Relaxed structures: HfTiF6

In HfTiF6, every F atom was replaced by Cl or Br. Each began in the structure of HfTiF6, and the atoms and the lattice relaxed within its symmetry.

HfTiF6 (Fm-3m), spin-polarized, relaxed in r2SCAN (VASP):
{"group": "Fm-3m", "cell": {"a": 8.165}, "sites": [["F", "24e", 0, 0, 0.2445], ["Hf", "4a", 0, 0, 0], ["Ti", "4b", 0, 0, 0.5]]}

HfTiCl6 (Fm-3m), spin-polarized, unstable to distortion according to a learned potential, relaxed in PBEsol (GPAW):
{"group": "Fm-3m", "cell": {"a": 9.742}, "sites": [["Cl", "24e", 0, 0, 0.2502], ["Hf", "4a", 0, 0, 0], ["Ti", "4b", 0, 0, 0.5]]}

HfTiBr6 (Fm-3m), spin-polarized, not the ground state, unstable to distortion according to a learned potential, relaxed in PBEsol (GPAW):
{"group": "Fm-3m", "cell": {"a": 10.357}, "sites": [["Br", "24e", 0, 0, 0.2498], ["Hf", "4a", 0, 0, 0], ["Ti", "4b", 0, 0, 0.5]]}
